Relaxed structures from a DFT study of an O vacancy near the interface of HfO2/SiO2 on Si0.75Ge0.25(001) strained to Si

They can include metastable forms and reference structures, such as a clean host or a free molecule. Learned potentials proposed many of the starting structures, and made any amorphous part.

A reaction's end (ClGe22H5Hf33O129Si100), relaxed in r2SCAN:
290
Lattice="10.8885 0 0 0 10.8885 0 1.0626 -0.3853 38.1647" pbc="T T T"
O 2.836 2.777 0.082
O 8.304 8.146 0.124
Si 4.046 3.87 0.217
Si 9.473 9.278 0.192
Si 1.59 1.756 0.326
Si 1.995 7.066 0.291
Si 4.063 9.4 0.271
Si 7.2 6.988 0.393
Si 7.5 1.808 0.484
Si 9.138 3.579 0.478
Ge 2.824 0.067 1.536
Si 0.238 8.147 1.494
Si 8.514 0.059 1.631
Si 5.674 2.784 1.603
Si 3.07 5.517 1.634
Ge 5.582 8.191 1.618
Ge 8.299 5.399 1.725
Ge 0.062 2.765 1.758
Si 4.288 1.386 2.931
Ge 1.552 4.223 2.988
Si 9.801 6.8 2.955
Si 1.514 9.534 2.963
Ge 7.012 9.624 2.96
Si 6.912 4.104 3.127
Si 4.332 6.821 3.104
Si 9.762 1.306 3.169
Ge 2.925 2.748 4.348
Ge 8.392 8.169 4.339
Si 5.607 0.053 4.365
Si 8.341 2.727 4.42
Si 0.195 5.52 4.426
Si 2.906 8.213 4.362
Si 0.254 -0.031 4.462
Si 5.649 5.489 4.507
Si 6.968 1.381 5.743
Si 1.558 6.868 5.745
Si 1.582 1.383 5.799
Si 4.252 4.121 5.769
Si 9.728 4.11 5.774
Si 7.034 6.845 5.825
Si 9.732 9.532 5.759
Si 4.277 9.564 5.762
Ge 8.348 0.015 7.121
Ge 5.604 2.734 7.129
Ge 2.9 5.495 7.145
Si 2.958 0.058 7.162
Si 0.202 2.748 7.155
Si 8.406 5.485 7.17
Si 5.645 8.212 7.165
Ge 11.058 8.165 7.156
Si 9.725 1.379 8.513
Si 1.542 4.124 8.539
Ge 6.988 4.13 8.533
Si 4.297 6.833 8.538
Ge 1.552 9.584 8.533
Si 4.287 1.395 8.576
Si 9.722 6.819 8.594
Si 7 9.559 8.555
Si 11.022 0.018 9.906
Si 5.685 0.06 9.926
Ge 8.342 2.698 9.937
Si 2.944 2.815 9.897
Si 5.617 5.482 9.931
Si 11.106 5.475 9.942
Ge 2.932 8.185 9.947
Si 8.35 8.202 9.932
Si 1.544 1.415 11.12
Si 9.704 4.121 11.237
Si 4.348 9.585 11.25
Si 6.967 6.845 11.269
Si 6.987 1.361 11.416
Si 4.303 4.137 11.361
Si 1.551 6.827 11.36
Si 9.677 9.558 11.35
Ge 2.944 0.117 12.49
Ge 11.051 2.69 12.522
Ge 8.337 5.472 12.633
Si 2.995 5.561 12.731
Ge 5.646 8.217 12.706
Si 11.051 8.194 12.706
Si 8.311 -0.032 12.815
Si 5.657 2.773 12.783
Ge 1.547 4.106 13.878
Si 1.626 9.616 13.866
Si 9.751 1.349 14.027
Si 4.276 1.339 14.056
Si 9.656 6.846 14.079
Si 7.009 4.169 14.166
Si 4.278 6.947 14.217
Ge 6.979 9.48 14.355
Si 2.631 2.518 15.196
Si 10.894 5.245 15.224
Si 0.521 0.226 15.262
Si 8.719 2.988 15.31
Si 6.088 5.995 15.42
Si 3.213 8.79 15.371
Si 5.024 10.434 15.409
Si 7.987 7.608 15.596
O 1.552 1.411 15.736
O 9.824 4.112 15.804
H 0.771 5.874 16.321
O 3.117 3.311 16.534
O 8.212 2.19 16.65
O 11.097 10.309 16.657
H 5.285 -0.004 16.806
O 2.362 8.681 16.806
O 5.424 5.63 16.906
O 8.608 7.79 17.136
Si 1.154 9.408 17.642
O 6.614 3.62 18.047
Si 2.665 3.38 18.084
Si 7.969 2.717 18.158
O 1.167 4.014 18.246
Si 5.419 4.656 18.168
O 10.075 5.882 18.199
Si 9.665 7.443 18.337
O 11.026 8.314 18.268
O 9.351 3.426 18.634
O 2.757 1.914 18.733
O 3.941 4.245 18.673
Si 10.59 4.48 18.838
O 1.83 10.312 18.805
O 7.496 1.57 19.151
Cl 4.829 8.111 19.199
H 5.602 6.527 19.445
O 5.997 5.561 19.478
Si 2.076 0.782 19.667
O 8.933 7.704 19.786
O 0.623 1.4 20.074
O 6.752 10.192 20.21
O 10.776 4.706 20.413
Si 7.601 0.641 20.463
O 9.196 0.343 20.604
O 2.942 0.533 21.001
Si 6.412 5.094 21.09
Si 10.46 1.089 21.238
O 7.849 4.431 21.21
Hf 5.9 8.823 21.32
Si 9.118 7.976 21.382
O 5.249 4.072 21.558
O 6.332 6.581 21.696
O 7.139 1.319 21.844
O 3.293 5.752 21.829
O 10.285 8.931 21.786
Hf 9.748 4.477 22.025
O 10.085 2.437 22.125
O 9.261 6.556 22.22
O 7.747 8.518 22.162
O 2.816 3.117 22.297
O 1.562 7.688 22.294
O 4.177 8.226 22.256
Si 3.863 4.324 22.35
O 11.098 0.273 22.483
Si 3.009 7.152 22.584
O 5.299 10.349 22.685
Hf 3.158 0.977 22.93
O 11.312 4.835 23.322
Hf 0.674 9.207 23.282
Hf 7.548 6.662 23.526
O 2.551 9.943 23.475
Hf 6.548 0.841 23.673
O 4.879 1.965 23.739
O 1.616 1.785 23.922
O 3.834 4.547 24.005
O 6.471 4.981 23.953
Hf 10.448 1.51 24.138
O 8.863 4.852 24.115
O 8.427 1.96 24.2
O 3.309 7.123 24.254
O 5.87 7.568 24.292
Hf 4.457 9.165 24.261
Hf 1.841 3.793 24.35
O 11.464 7.79 24.817
Hf 10.425 6.008 24.924
O 10.625 10.555 24.883
O 8.737 7.441 24.964
O 6.256 10.105 24.993
O 3.744 0.307 25.215
Hf 7.511 3.58 25.168
Hf 5.029 5.868 25.158
O 10.996 3.054 25.421
O 6.564 1.633 25.69
O 1.365 5.442 25.668
Hf 4.531 2.171 25.875
O 2.712 2.994 26.079
O 5.59 3.974 26.08
Hf 2.159 7.284 26.173
O 3.706 8.747 26.173
O 6.713 6.216 26.488
O 3.763 5.985 26.686
O 8.599 9.737 26.689
O 9.767 5.958 26.788
Hf 10.52 10.386 26.943
Hf 6.814 10.613 26.879
O 1.451 0.744 26.991
Hf 8.288 7.556 26.959
O 1.272 9.083 27.028
Hf 3.019 10.44 27.05
O 7.99 3.713 27.066
O 9.925 1.419 27.18
Hf 0.938 2.685 27.326
O 4.685 0.857 27.511
O 6.475 8.79 27.7
Hf 6.509 4.877 28.059
O 1.957 6.881 28.246
O 9.965 7.908 28.19
O 7.26 1.088 28.331
O 10.38 3.874 28.366
Hf 8.869 2.449 28.527
O 2.23 3.766 28.493
O 4.901 3.632 28.61
Hf 3.379 5.442 28.664
O 8.012 6.136 28.728
Hf 9.944 5.815 28.922
O 5.226 6.357 29.014
O 2.768 9.694 29.017
O 10.615 10.302 29.028
Hf 0.83 8.476 29.134
Hf 5.592 1.835 29.353
O 0.922 1.83 29.502
Hf 5.756 8.305 29.539
O 7.294 3.422 29.558
O 5.402 10.458 29.824
O 3.722 1.476 30.055
O 11.066 6.901 30.276
O 9.271 1.842 30.428
Hf 2.351 2.935 30.365
O 7.377 8.193 30.513
O 2.908 5.076 30.552
Hf 10.892 0.456 30.738
Hf 3.594 10.332 30.673
O 9.528 4.633 30.895
O 4.392 8.438 31.04
O 0.917 9.329 31.041
O 5.843 2.469 31.393
Hf 7.919 3.206 31.547
O 1.94 0.826 31.759
O 1.044 3.656 31.812
Si 10.566 4.472 32.114
Si 7.703 8.376 32.085
O 3.489 3.341 32.239
O 7.063 4.893 32.221
Hf 11.156 7.835 32.292
O 9.875 0.059 32.433
O 2.382 7.178 32.416
O 9.162 7.81 32.351
O 7.454 9.919 32.475
Hf 2.503 5.149 32.62
Si 4.826 2.565 32.669
O 7.799 1.673 32.787
O 11.223 5.781 32.784
O 6.49 7.556 32.893
O 3.201 9.805 32.856
O 4.257 1.082 33.045
Si 8.402 0.213 33.079
Si 2.742 0.444 33.146
O 4.714 5.91 33.095
Hf 4.045 7.919 33.107
O 9.742 3.556 33.211
Si 6.364 5.905 33.233
O 5.437 3.29 33.998
O 11.189 8.697 34.081
O 1.917 0.755 34.463
O 2.428 5.163 34.584
O 7.178 5.813 34.647
O 8.257 0.037 34.705
Si 9.966 3.409 34.871
O 3.408 7.579 34.969
O 11.495 2.861 35.206
O 8.775 2.483 35.416
O 9.627 4.89 35.413
O 9.251 7.447 35.389
O 3.478 2.521 35.479
Si 5.105 2.775 35.525
Si 10.749 8.117 35.512
Si 1.945 1.941 35.578
Si 8.479 6.038 35.603
Si 2.43 6.421 35.596
Si 7.794 1.213 35.709
O 6.181 1.54 35.667
O 11.812 6.955 35.881
O 5.439 3.775 36.773
O 10.807 9.197 36.759
O 1.848 1.258 37.045
O 2.839 5.854 37.069
O 7.864 5.971 37.107
O 8.114 0.752 37.216
H 5.776 9.588 37.228
H 10.704 3.631 37.327
O 4.008 7.919 37.965

A reaction's end (ClGe22H5Hf33O129Si100), relaxed in r2SCAN:
290
Lattice="10.8885 0 0 0 10.8885 0 1.0626 -0.3853 38.1647" pbc="T T T"
O 2.846 2.77 0.109
O 8.314 8.141 0.148
Si 4.056 3.864 0.216
Si 9.484 9.272 0.187
Si 1.598 1.75 0.328
Si 2.006 7.059 0.283
Si 4.077 9.396 0.274
Si 7.209 6.981 0.393
Si 7.511 1.802 0.479
Si 9.151 3.575 0.481
Ge 2.835 0.061 1.54
Si 0.251 8.14 1.49
Si 8.528 0.055 1.628
Si 5.687 2.778 1.603
Si 3.081 5.512 1.632
Ge 5.594 8.183 1.623
Ge 8.308 5.392 1.728
Ge 0.071 2.757 1.764
Si 4.303 1.38 2.931
Ge 1.564 4.218 2.986
Si 9.815 6.794 2.953
Si 1.526 9.524 2.962
Ge 7.027 9.619 2.957
Si 6.923 4.095 3.13
Si 4.342 6.812 3.105
Si 9.772 1.297 3.171
Ge 2.937 2.742 4.346
Ge 8.408 8.165 4.337
Si 5.621 0.045 4.365
Si 8.352 2.718 4.422
Si 0.208 5.512 4.425
Si 2.917 8.205 4.362
Si 0.267 -0.041 4.462
Si 5.657 5.479 4.508
Si 6.982 1.371 5.745
Si 1.572 6.858 5.746
Si 1.595 1.374 5.794
Si 4.262 4.111 5.774
Si 9.742 4.101 5.771
Si 7.048 6.837 5.816
Si 9.747 9.525 5.763
Si 4.292 9.554 5.759
Ge 8.364 0.008 7.127
Ge 5.616 2.722 7.131
Si 2.973 0.049 7.156
Si 0.216 2.739 7.151
Ge 2.911 5.487 7.151
Si 8.417 5.477 7.161
Si 5.662 8.202 7.159
Ge 11.074 8.154 7.158
Si 9.742 1.376 8.517
Si 1.551 4.112 8.54
Ge 7.002 4.124 8.527
Si 4.32 6.825 8.536
Ge 1.572 9.574 8.529
Si 4.3 1.379 8.576
Si 9.73 6.806 8.587
Si 7.016 9.543 8.554
Si 5.698 0.038 9.925
Si 11.044 0.009 9.901
Ge 8.358 2.703 9.938
Si 2.958 2.801 9.892
Si 5.636 5.471 9.933
Si 11.102 5.458 9.938
Ge 2.963 8.182 9.943
Si 8.366 8.187 9.934
Si 1.565 1.402 11.119
Si 9.706 4.119 11.264
Si 1.565 6.815 11.321
Si 6.987 6.83 11.279
Si 9.698 9.546 11.34
Si 4.37 9.575 11.272
Si 7.002 1.351 11.396
Si 4.319 4.12 11.354
Ge 2.968 0.118 12.502
Ge 11.065 2.672 12.516
Si 2.977 5.534 12.695
Ge 8.332 5.471 12.684
Ge 5.673 8.19 12.729
Si 11.106 8.198 12.675
Si 8.343 -0.023 12.788
Si 5.659 2.735 12.773
Ge 1.563 4.073 13.872
Si 1.659 9.61 13.87
Si 9.785 1.327 14.026
Si 4.288 1.331 14.088
Si 9.764 6.829 14.06
Si 7.029 4.076 14.178
Si 4.209 6.948 14.183
Ge 6.984 9.543 14.335
Si 2.639 2.513 15.229
Si 10.94 5.209 15.246
Si 0.54 0.197 15.275
Si 8.758 2.928 15.347
Si 5.784 5.709 15.38
Si 3.233 8.793 15.397
H 7.069 6.791 15.535
Si 5.04 10.433 15.45
Si 8.308 7.906 15.566
O 1.566 1.387 15.738
O 9.835 4.098 15.787
H 0.824 5.837 16.334
O 3.077 3.35 16.541
O 8.289 2.101 16.669
O 11.11 10.262 16.651
H 5.326 -0.016 16.842
O 2.385 8.681 16.811
O 5.316 5.612 16.917
O 8.754 7.942 17.126
O 6.511 3.535 17.745
Si 1.197 9.417 17.674
Si 7.886 2.732 18.124
Si 2.645 3.421 18.113
O 10.08 5.914 18.141
O 1.119 4.014 18.236
Si 5.435 4.649 18.239
O 11.11 8.313 18.331
Si 9.736 7.472 18.384
O 9.244 3.51 18.59
O 2.749 1.941 18.724
O 3.918 4.269 18.694
Si 10.535 4.497 18.825
O 1.864 10.358 18.788
O 7.404 1.659 19.191
Cl 4.781 8.15 19.166
O 6.186 5.35 19.455
Si 2.086 0.817 19.68
O 8.963 7.709 19.789
O 0.624 1.419 20.068
O 6.759 10.203 20.202
O 10.716 4.731 20.389
O 9.188 0.408 20.535
Si 7.577 0.662 20.462
O 2.947 0.558 21.003
Si 6.397 5.097 21.037
Si 10.447 1.112 21.226
Hf 5.849 8.768 21.222
O 7.834 4.463 21.381
Si 9.109 7.996 21.397
O 5.242 4.083 21.586
O 6.298 6.584 21.68
O 3.257 5.746 21.846
O 10.27 8.971 21.769
O 7.149 1.318 21.861
Hf 9.735 4.49 22.047
O 10.086 2.456 22.12
O 7.717 8.513 22.124
O 9.291 6.588 22.241
O 2.811 3.122 22.317
O 1.55 7.706 22.283
O 4.167 8.228 22.256
Si 3.863 4.331 22.364
O 11.072 0.287 22.47
Si 2.992 7.155 22.582
O 5.249 10.376 22.681
Hf 3.173 0.978 22.942
O 11.316 4.85 23.329
Hf 0.664 9.22 23.274
Hf 7.519 6.637 23.476
O 2.534 9.953 23.476
Hf 6.527 0.829 23.668
O 4.879 1.985 23.752
O 1.613 1.782 23.926
O 3.827 4.553 24.023
O 6.463 4.977 23.994
Hf 10.443 1.516 24.13
O 8.865 4.841 24.119
O 8.426 1.955 24.208
Hf 4.463 9.159 24.238
Hf 1.836 3.796 24.349
O 3.29 7.13 24.252
O 5.86 7.555 24.288
O 11.447 7.804 24.81
Hf 10.411 6.021 24.912
O 8.697 7.424 24.949
O 10.62 10.562 24.88
O 6.253 10.093 24.988
O 3.741 0.319 25.215
Hf 7.51 3.573 25.168
Hf 5.022 5.875 25.17
O 10.99 3.054 25.422
O 6.557 1.626 25.692
O 1.347 5.452 25.673
Hf 4.526 2.184 25.876
O 2.703 2.999 26.087
O 5.587 3.976 26.113
Hf 2.146 7.291 26.162
O 3.696 8.753 26.162
O 6.684 6.234 26.52
O 3.745 5.99 26.693
O 8.594 9.735 26.681
O 9.749 5.965 26.782
Hf 6.812 -0.271 26.867
Hf 8.272 7.552 26.94
Hf 10.514 10.388 26.935
O 1.443 0.747 26.996
O 1.262 9.088 27.025
Hf 3.017 10.445 27.035
O 7.983 3.714 27.072
O 9.918 1.421 27.184
Hf 0.93 2.69 27.317
O 4.674 0.867 27.517
O 6.463 8.803 27.704
Hf 6.494 4.875 28.065
O 1.938 6.884 28.247
O 9.957 7.909 28.186
O 7.252 1.085 28.334
O 10.37 3.876 28.368
Hf 8.86 2.451 28.523
O 2.217 3.773 28.498
O 4.885 3.636 28.638
Hf 3.364 5.452 28.662
O 8.006 6.127 28.738
Hf 9.935 5.822 28.908
O 5.21 6.363 29.025
O 2.764 9.689 29.008
O 10.608 10.305 29.028
Hf 0.821 8.479 29.124
Hf 5.581 1.828 29.351
O 0.918 1.833 29.514
Hf 5.751 8.308 29.535
O 7.283 3.415 29.565
O 5.388 10.457 29.833
O 3.714 1.472 30.069
O 11.05 6.909 30.282
O 9.262 1.838 30.431
Hf 2.351 2.939 30.36
O 7.371 8.198 30.516
O 2.893 5.086 30.558
Hf 10.886 0.459 30.733
Hf 3.574 10.326 30.667
O 9.523 4.622 30.908
O 4.386 8.437 31.047
O 0.927 9.331 31.038
O 5.844 2.455 31.403
Hf 7.915 3.2 31.54
O 1.935 0.823 31.772
O 1.047 3.653 31.821
Si 10.567 4.467 32.119
Si 7.7 8.382 32.085
O 3.494 3.348 32.239
O 7.065 4.888 32.232
Hf 11.153 7.834 32.276
O 9.876 0.054 32.438
O 2.378 7.179 32.425
O 9.159 7.82 32.362
O 7.449 9.924 32.482
Hf 2.5 5.15 32.612
Si 4.824 2.564 32.671
O 7.808 1.679 32.807
O 11.22 5.781 32.786
O 6.492 7.558 32.898
O 3.204 9.805 32.869
Si 8.405 0.214 33.079
O 4.25 1.091 33.076
O 4.716 5.911 33.102
Hf 4.046 7.921 33.098
Si 2.74 0.443 33.152
O 9.756 3.552 33.23
Si 6.366 5.908 33.233
O 5.436 3.289 34.006
O 11.198 8.687 34.083
O 1.918 0.752 34.477
O 2.426 5.158 34.587
O 8.264 0.032 34.711
O 7.181 5.815 34.653
Si 9.973 3.407 34.879
O 3.415 7.579 34.977
O 11.499 2.86 35.234
O 8.787 2.48 35.441
O 9.631 4.884 35.434
O 9.258 7.443 35.408
O 3.483 2.517 35.507
Si 5.109 2.77 35.525
Si 10.76 8.109 35.508
Si 1.95 1.938 35.584
Si 8.483 6.035 35.603
Si 2.437 6.419 35.589
Si 7.801 1.21 35.708
O 6.189 1.54 35.681
O 11.822 6.955 35.904
O 5.446 3.769 36.782
O 10.811 9.194 36.762
O 1.854 1.252 37.058
O 2.852 5.848 37.069
O 7.867 5.969 37.113
O 8.117 0.743 37.221
H 5.795 9.586 37.237
H 10.73 3.641 37.342
O 4.021 7.916 37.976

A reaction's end (ClGe22H5Hf33O129Si100), relaxed in HSE06:
290
Lattice="10.8885 0 0 0 10.8885 0 1.0626 -0.3853 38.1647" pbc="T T T"
O 2.837 2.766 0.108
Si 4.044 3.857 0.232
O 8.307 8.141 0.152
Si 9.475 9.269 0.206
Si 1.594 1.744 0.34
Si 1.996 7.067 0.297
Si 4.061 9.398 0.283
Si 7.201 6.986 0.405
Si 7.494 1.801 0.503
Si 9.128 3.566 0.5
Si 0.24 8.141 1.506
Ge 2.824 0.06 1.555
Si 8.513 0.051 1.64
Si 5.671 2.777 1.621
Si 3.068 5.512 1.637
Ge 5.579 8.185 1.63
Ge 8.296 5.392 1.739
Ge 0.058 2.755 1.768
Si 4.289 1.38 2.945
Ge 1.549 4.22 2.991
Si 9.803 6.793 2.962
Si 1.511 9.526 2.975
Ge 7.01 9.619 2.968
Si 6.907 4.098 3.14
Si 4.329 6.811 3.112
Si 9.759 1.296 3.178
Ge 8.391 8.162 4.342
Si 5.605 0.047 4.373
Ge 2.921 2.744 4.351
Si 8.34 2.72 4.423
Si 0.193 5.513 4.431
Si 2.905 8.207 4.366
Si 0.253 -0.038 4.47
Si 5.646 5.483 4.515
Si 6.967 1.376 5.743
Si 1.556 6.863 5.745
Si 1.579 1.378 5.802
Si 4.248 4.115 5.772
Si 9.726 4.103 5.775
Si 7.033 6.84 5.829
Si 9.729 9.526 5.761
Si 4.275 9.557 5.765
Ge 8.347 0.01 7.12
Ge 5.601 2.729 7.128
Ge 2.897 5.491 7.145
Si 2.957 0.054 7.161
Si 0.2 2.743 7.155
Si 8.406 5.48 7.169
Si 5.643 8.208 7.164
Ge 11.057 8.158 7.155
Si 9.724 1.374 8.509
Si 1.539 4.119 8.536
Ge 6.986 4.125 8.53
Si 4.297 6.829 8.534
Ge 1.551 9.58 8.53
Si 4.284 1.389 8.575
Si 9.72 6.812 8.592
Si 6.998 9.554 8.552
Si 11.018 0.013 9.9
Si 5.684 0.055 9.92
Ge 8.341 2.692 9.933
Si 2.942 2.812 9.89
Si 5.614 5.478 9.923
Si 11.106 5.47 9.936
Ge 2.932 8.181 9.943
Si 8.348 8.197 9.924
Si 1.541 1.411 11.108
Si 9.704 4.118 11.227
Si 4.349 9.582 11.243
Si 6.963 6.842 11.254
Si 9.674 9.554 11.34
Si 6.984 1.355 11.411
Si 4.3 4.134 11.351
Si 1.55 6.823 11.353
Ge 2.944 0.116 12.477
Ge 11.048 2.683 12.511
Ge 8.333 5.471 12.616
Si 2.999 5.562 12.72
Ge 5.647 8.212 12.695
Si 11.047 8.19 12.691
Si 8.309 -0.039 12.803
Si 5.653 2.77 12.771
Si 1.623 9.611 13.847
Ge 1.547 4.106 13.859
Si 4.275 1.337 14.043
Si 9.746 1.343 14.014
Si 7.006 4.169 14.143
Si 9.651 6.843 14.06
Si 4.281 6.947 14.207
Ge 6.981 9.473 14.342
Si 0.52 0.222 15.24
Si 2.627 2.515 15.179
Si 10.885 5.24 15.199
Si 8.71 2.987 15.289
Si 3.215 8.791 15.348
Si 6.095 5.994 15.404
Si 5.024 10.428 15.385
Si 7.99 7.604 15.583
O 1.547 1.408 15.701
O 9.814 4.111 15.768
H 0.753 5.864 16.305
O 3.1 3.3 16.523
O 8.199 2.2 16.632
O 11.106 10.312 16.638
H 5.283 -0.013 16.782
O 2.369 8.691 16.784
O 5.444 5.615 16.892
O 8.617 7.785 17.119
Si 1.163 9.415 17.621
Si 7.97 2.718 18.143
Si 2.656 3.383 18.071
O 6.605 3.605 18.055
O 1.166 4.026 18.24
Si 5.418 4.649 18.155
O 10.089 5.896 18.194
O 11.034 8.323 18.243
Si 9.675 7.453 18.322
O 9.345 3.444 18.602
O 3.938 4.245 18.646
O 2.74 1.924 18.73
Si 10.587 4.488 18.826
O 1.837 10.318 18.785
O 7.522 1.566 19.139
Cl 4.828 8.114 19.193
H 5.603 6.51 19.441
O 5.987 5.553 19.473
Si 2.068 0.782 19.655
O 8.955 7.721 19.773
O 0.61 1.378 20.065
O 6.743 10.199 20.198
O 10.757 4.694 20.403
Si 7.598 0.641 20.454
O 9.188 0.333 20.614
O 2.932 0.546 20.989
Si 6.401 5.092 21.089
Si 10.453 1.08 21.235
O 7.833 4.43 21.218
Hf 5.894 8.828 21.306
Si 9.119 7.973 21.371
O 5.234 4.08 21.56
O 6.322 6.578 21.689
O 7.13 1.317 21.831
O 3.284 5.761 21.84
O 10.276 8.918 21.812
Hf 9.738 4.475 22.019
O 10.083 2.431 22.117
O 7.74 8.508 22.137
O 9.248 6.55 22.2
O 2.811 3.132 22.306
O 1.569 7.703 22.299
O 4.182 8.23 22.258
Si 3.856 4.336 22.358
O 11.091 0.271 22.481
Si 3.011 7.164 22.59
O 5.309 10.342 22.684
Hf 3.144 0.985 22.919
O 11.292 4.829 23.324
Hf 0.676 9.213 23.288
Hf 7.541 6.664 23.515
O 2.558 9.953 23.469
Hf 6.544 0.847 23.663
O 4.864 1.954 23.731
O 1.607 1.795 23.908
O 3.831 4.556 24.008
O 6.467 4.989 23.961
Hf 10.447 1.52 24.128
O 8.854 4.86 24.108
O 8.421 1.97 24.196
O 3.31 7.136 24.257
O 5.869 7.569 24.294
Hf 4.459 9.172 24.261
Hf 1.834 3.801 24.353
O 11.461 7.797 24.82
Hf 10.418 6.014 24.92
O 10.629 10.573 24.885
O 8.731 7.433 24.958
O 6.255 10.119 24.994
O 3.74 0.308 25.226
Hf 7.504 3.588 25.173
Hf 5.03 5.872 25.166
O 10.999 3.049 25.422
O 6.556 1.646 25.672
O 1.359 5.452 25.655
Hf 4.524 2.169 25.861
O 2.706 2.995 26.073
O 5.585 3.978 26.084
Hf 2.157 7.29 26.175
O 3.698 8.756 26.171
O 6.709 6.221 26.496
O 3.756 5.994 26.689
O 8.605 9.74 26.687
O 9.763 5.966 26.786
Hf 6.822 -0.268 26.876
Hf 10.527 10.399 26.945
O 1.454 0.747 27.003
Hf 8.291 7.556 26.957
O 1.272 9.091 27.035
O 7.979 3.716 27.073
Hf 3.019 10.443 27.059
O 9.931 1.428 27.195
Hf 0.936 2.687 27.331
O 4.685 0.874 27.508
O 6.487 8.805 27.707
Hf 6.51 4.887 28.068
O 1.954 6.884 28.244
O 9.967 7.902 28.191
O 7.255 1.101 28.323
O 10.376 3.881 28.367
Hf 8.866 2.458 28.532
O 2.231 3.765 28.496
O 4.905 3.652 28.629
Hf 3.379 5.445 28.666
O 8.015 6.145 28.727
Hf 9.946 5.824 28.92
O 5.219 6.373 29.015
O 2.77 9.696 29.027
O 10.618 10.301 29.026
Hf 0.829 8.48 29.134
Hf 5.59 1.842 29.354
O 0.92 1.837 29.518
Hf 5.763 8.318 29.544
O 7.294 3.424 29.567
O 5.399 10.465 29.816
O 3.726 1.483 30.06
O 11.063 6.906 30.276
O 9.261 1.836 30.425
Hf 2.353 2.942 30.37
O 7.378 8.211 30.526
O 2.898 5.074 30.55
Hf 10.887 0.455 30.739
Hf 3.599 10.342 30.679
O 9.538 4.617 30.919
O 0.903 9.329 31.041
O 4.407 8.458 31.051
O 5.85 2.463 31.404
Hf 7.922 3.205 31.555
O 1.943 0.819 31.762
O 1.059 3.657 31.828
Si 10.579 4.465 32.133
Si 7.714 8.385 32.093
O 3.504 3.353 32.232
O 7.071 4.89 32.242
O 9.171 7.818 32.35
Hf 11.16 7.834 32.297
O 9.88 0.068 32.438
O 2.396 7.183 32.421
O 7.467 9.923 32.493
Hf 2.514 5.156 32.622
Si 4.828 2.566 32.672
O 7.815 1.678 32.797
O 11.238 5.782 32.779
O 6.507 7.56 32.9
O 3.209 9.811 32.859
O 4.251 1.088 33.044
Si 8.414 0.22 33.09
O 4.733 5.925 33.105
Hf 4.056 7.925 33.114
Si 2.742 0.445 33.151
O 9.772 3.556 33.241
Si 6.381 5.913 33.245
O 5.429 3.28 34.01
O 11.187 8.689 34.09
O 1.92 0.759 34.467
O 2.442 5.179 34.585
O 8.269 0.042 34.715
O 7.191 5.823 34.658
Si 9.983 3.406 34.898
O 3.424 7.588 34.975
O 11.509 2.858 35.241
O 8.796 2.474 35.434
O 9.628 4.881 35.44
O 9.267 7.437 35.408
O 3.486 2.504 35.497
Si 5.11 2.762 35.536
Si 10.76 8.113 35.524
Si 1.955 1.929 35.596
Si 8.488 6.036 35.621
Si 2.447 6.431 35.599
Si 7.806 1.214 35.721
O 6.196 1.539 35.669
O 11.832 6.963 35.888
O 5.44 3.753 36.791
O 10.81 9.185 36.776
O 1.865 1.236 37.056
O 2.85 5.863 37.073
O 7.866 5.976 37.118
O 8.111 0.758 37.231
H 5.774 9.587 37.242
H 10.684 3.614 37.346
O 4.001 7.925 37.982
